Relaxed structures: R-3c Ba3W2O9(01-12) on Fm-3m PbS(110)

1 cell of Ba3W2O9(01-12) on 3 of PbS(110), with [01-1-1] along [1-1-2]; the film is strained by +1.9% and −2.1% in the plane and +0.7% along its normal. The learned potential PET-MAD placed the film on the substrate, for up to three pairs of terminations. DFT then relaxed up to 6 Å on each side of the interface, with the rest of the substrate held and the rest of the film rigid, and the same atoms of each slab alone.

The interface (24 Ba, 72 O, 33 Pb, 33 S and 16 W atoms), relaxed in r2SCAN+rVV10:
178
Lattice="4.2033 5.9444 0 -8.4066 5.9444 0 0 0 57.6" pbc="T T F"
Pb 0.002 0.223 6.567
S -0.003 2.885 6.642
Pb -4.202 6.167 6.567
Pb 0.002 6.167 6.567
S -4.206 8.829 6.642
S -0.003 8.829 6.642
S -6.305 5.978 8.416
S -2.101 5.978 8.416
S 2.102 5.978 8.416
Pb -2.104 3.016 8.484
Pb 2.099 3.016 8.484
Pb -2.104 8.96 8.484
Pb -0.002 0.081 10.787
S 0.002 2.871 10.815
Pb -4.205 6.025 10.787
Pb -0.002 6.025 10.787
S -4.201 8.815 10.815
S 0.002 8.815 10.815
Pb -2.102 2.972 12.81
Pb 2.102 2.972 12.81
S -6.305 5.944 12.81
S -2.102 5.944 12.81
S 2.102 5.944 12.81
Pb -2.102 8.917 12.81
Pb 0 0 14.911
S -4.203 2.972 14.911
S 0 2.972 14.911
Pb -4.203 5.944 14.911
Pb 0 5.944 14.911
S -4.203 8.917 14.911
Pb -2.102 2.972 17.013
Pb 2.102 2.972 17.013
S -6.305 5.944 17.013
S -2.102 5.944 17.013
S 2.102 5.944 17.013
Pb -2.102 8.917 17.013
Pb 0 0 19.115
S -4.203 2.972 19.115
S 0 2.972 19.115
Pb -4.203 5.944 19.115
Pb 0 5.944 19.115
S -4.203 8.917 19.115
Pb -2.102 2.972 21.216
Pb 2.102 2.972 21.216
S -6.305 5.944 21.216
S -2.102 5.944 21.216
S 2.102 5.944 21.216
Pb -2.102 8.917 21.216
Pb -0.008 5.994 23.22
S 0.035 8.849 23.238
S -0.001 2.924 23.265
Pb -8.359 6.005 23.254
Pb -4.201 5.976 23.269
S -4.189 8.845 23.261
S -6.459 5.976 25.449
Pb -2.049 3.04 25.518
S -2.063 5.967 25.466
Pb -6.222 8.92 25.536
Pb -2.094 8.971 25.542
S 2.176 5.973 25.605
Pb 0.147 6.038 27.338
Pb -4.228 6.093 27.286
S -4.11 8.83 27.419
S 0.052 2.9 27.466
S 0.031 8.848 27.522
Pb 0.005 0.125 27.578
O 1.954 6.679 29.116
O -2.959 5.783 29.443
O -5.765 6.246 30.017
Ba -1.723 3.363 30.06
Ba -1.116 7.591 30.334
O -5.28 10.324 30.312
W 2.092 5.783 30.684
O 0.437 5.014 30.803
W -4.206 5.854 30.785
O -4.419 4.057 31.074
O -0.459 0.997 31.164
O -3.704 7.766 31.197
O 1.316 7.392 31.799
Ba -6.449 8.457 31.862
O -2.504 5.722 32.12
Ba -3.142 10.635 32.05
O 2.492 5.326 32.709
O -4.972 6.168 32.674
O -0.954 3.129 32.776
O -1.676 8.162 32.951
W -1.2 1.357 33.053
W -3.245 7.287 33.173
O 0.399 0.812 33.722
Ba -0.134 5.661 33.653
O -4.383 8.623 33.677
Ba -3.678 3.781 33.771
O 1.924 7.288 34.511
O -3.064 6.331 34.689
O 1.234 3.425 34.799
O -2.219 10.336 34.803
O -1.413 3.939 35.671
Ba 3.374 4.975 35.666
Ba -5.685 6.927 35.666
O -0.859 7.981 35.676
W 0.199 3.378 36.28
W -1.911 9.333 36.278
O -0.027 1.599 36.549
O -3.496 8.505 36.543
O -4.42 4.507 36.665
O 0.688 5.355 36.66
Ba -2.858 2.166 37.45
O 1.92 3.254 37.44
O -6.817 4.968 37.444
Ba -2.04 6.058 37.442
O -0.478 3.711 38.221
O -1.387 8.809 38.224
O 2.799 5.659 38.343
O -4.869 6.622 38.338
W -5.099 4.844 38.605
W 1.214 4.831 38.607
Ba 0.788 1.3 39.225
O -3.488 4.279 39.209
O 0.165 6.187 39.209
Ba -4.067 9.195 39.224
O 1.495 3.833 40.091
O -6.118 4.782 40.101
O -1.866 1.877 40.257
O -2.653 6.868 40.252
Ba -1.157 4.415 41.129
O 3.67 5.469 41.139
O -5.291 7.372 41.133
Ba -0.504 8.407 41.128
W -3.679 6.81 41.742
W 2.618 6.82 41.74
O -3.905 5.032 42.011
O 1.033 5.992 42.005
O 0.108 1.994 42.128
O -3.19 8.787 42.122
O -2.289 2.455 42.907
Ba 2.488 3.545 42.904
Ba -6.736 5.598 42.912
O -1.958 6.686 42.902
O 3.141 6.297 43.687
O -4.356 7.143 43.683
O -0.341 4.11 43.8
O -1.079 9.091 43.805
W -0.571 2.331 44.067
W -2.665 8.263 44.069
O 1.041 1.767 44.672
Ba -3.09 4.732 44.688
Ba 0.461 6.683 44.686
O -3.713 9.619 44.671
O -1.589 2.27 45.563
O -2.383 7.265 45.553
O 1.875 4.405 45.723
O -5.714 5.321 45.726
Ba 4.022 5.941 46.647
O -0.751 4.899 46.683
Ba -4.987 7.85 46.652
O -0.17 8.95 46.686
W 0.893 4.329 47.234
W -5.459 4.366 47.234
O 0.619 2.547 47.481
O -2.842 9.451 47.476
O -3.789 5.464 47.693
O 1.37 6.27 47.69
O 2.618 4.152 48.345
O -6.205 5.931 48.348
Ba -2.297 3.099 48.445
Ba -1.36 6.891 48.436
O -5.007 3.84 49.217
O 0.244 4.582 49.215
O -0.716 0.601 49.43
O -4.24 7.552 49.429
W -4.482 5.728 49.688
W 1.849 5.707 49.685
Ba 1.428 2.187 50
Ba -3.461 10.104 49.995
O -2.841 5.294 50.216
O 0.892 7.111 50.214
O 2.343 4.591 51.009
O -5.697 5.822 51.014

The strained slab of R-3c Ba3W2O9(01-12) alone (24 Ba, 72 O and 16 W atoms), relaxed in r2SCAN+rVV10:
112
Lattice="4.2033 5.9444 0 -8.4066 5.9444 0 0 0 35.84" pbc="T T F"
O -3.077 5.832 7.077
O 1.522 7.037 7.079
O 2.961 4.547 7.856
O -5.905 6.36 7.854
Ba -1.782 3.52 8.095
Ba -1.089 7.487 8.096
W -4.277 5.932 8.411
W 2.016 5.94 8.412
O -4.505 4.11 8.698
O 0.374 5.119 8.701
O -0.589 1.113 8.89
O -3.754 7.811 8.89
Ba -6.474 8.566 9.684
Ba -3.174 10.69 9.683
O -2.542 5.725 9.753
O 1.245 7.509 9.755
O 2.49 5.374 10.419
O -4.969 6.189 10.417
O -0.953 3.153 10.62
O -1.71 8.144 10.622
W -1.24 1.373 10.87
W -3.294 7.282 10.87
O 0.406 0.806 11.416
O -4.375 8.645 11.418
Ba -3.76 3.797 11.462
Ba -0.167 5.714 11.468
O -3.033 6.33 12.378
O 1.983 7.249 12.382
O 1.262 3.42 12.544
O -2.19 10.322 12.545
O -1.389 3.93 13.416
Ba 3.397 4.965 13.411
Ba -5.662 6.917 13.412
O -0.835 7.972 13.422
W 0.223 3.368 14.025
W -1.887 9.323 14.023
O -0.003 1.59 14.294
O -3.472 8.495 14.289
O -4.397 4.497 14.411
O 0.712 5.345 14.405
Ba -2.834 2.156 15.195
O 1.944 3.244 15.185
O -6.793 4.958 15.19
Ba -2.016 6.048 15.188
O -0.454 3.702 15.966
O -1.364 8.8 15.97
O 2.823 5.65 16.088
O -4.845 6.613 16.083
W -5.076 4.834 16.35
W 1.237 4.822 16.352
Ba 0.811 1.29 16.971
O -3.464 4.27 16.955
O 0.189 6.178 16.954
Ba -4.044 9.186 16.969
O 1.519 3.823 17.836
O -6.094 4.772 17.846
O -1.842 1.867 18.002
O -2.629 6.858 17.998
Ba -1.133 4.405 18.874
O 3.694 5.459 18.884
O -5.267 7.362 18.878
Ba -0.481 8.397 18.873
W -3.656 6.801 19.487
W 2.642 6.811 19.485
O -3.882 5.022 19.756
O 1.056 5.983 19.751
O 0.132 1.985 19.873
O -3.166 8.777 19.867
O -1.935 6.676 20.647
Ba -5.894 9.48 20.65
O -2.265 2.446 20.652
Ba -6.712 5.588 20.657
O 3.165 6.287 21.432
O -4.332 7.134 21.429
O -0.317 4.1 21.546
O -1.055 9.082 21.55
W -0.547 2.321 21.812
W -2.641 8.254 21.815
O 1.064 1.757 22.417
Ba -3.067 4.722 22.433
Ba 0.485 6.673 22.431
O -3.69 9.61 22.416
O -1.565 2.26 23.308
O -2.359 7.255 23.299
O 1.899 4.396 23.469
O -5.69 5.311 23.471
O -0.728 4.89 24.429
Ba 4.045 5.931 24.392
Ba -4.963 7.841 24.397
O -0.146 8.941 24.431
W 0.917 4.32 24.979
W -5.435 4.356 24.98
O 0.643 2.537 25.226
O -2.819 9.441 25.221
O -3.766 5.454 25.438
O 1.394 6.26 25.435
O 2.642 4.142 26.09
O -6.181 5.921 26.093
Ba -2.273 3.089 26.19
Ba -1.337 6.881 26.181
O -4.983 3.83 26.962
O 0.267 4.572 26.96
O -0.692 0.591 27.175
O -4.217 7.542 27.174
W -4.459 5.718 27.433
W 1.873 5.698 27.43
Ba 1.451 2.177 27.746
Ba -3.438 10.094 27.74
O -2.817 5.284 27.961
O 0.916 7.101 27.959
O 2.367 4.582 28.755
O -5.674 5.812 28.759
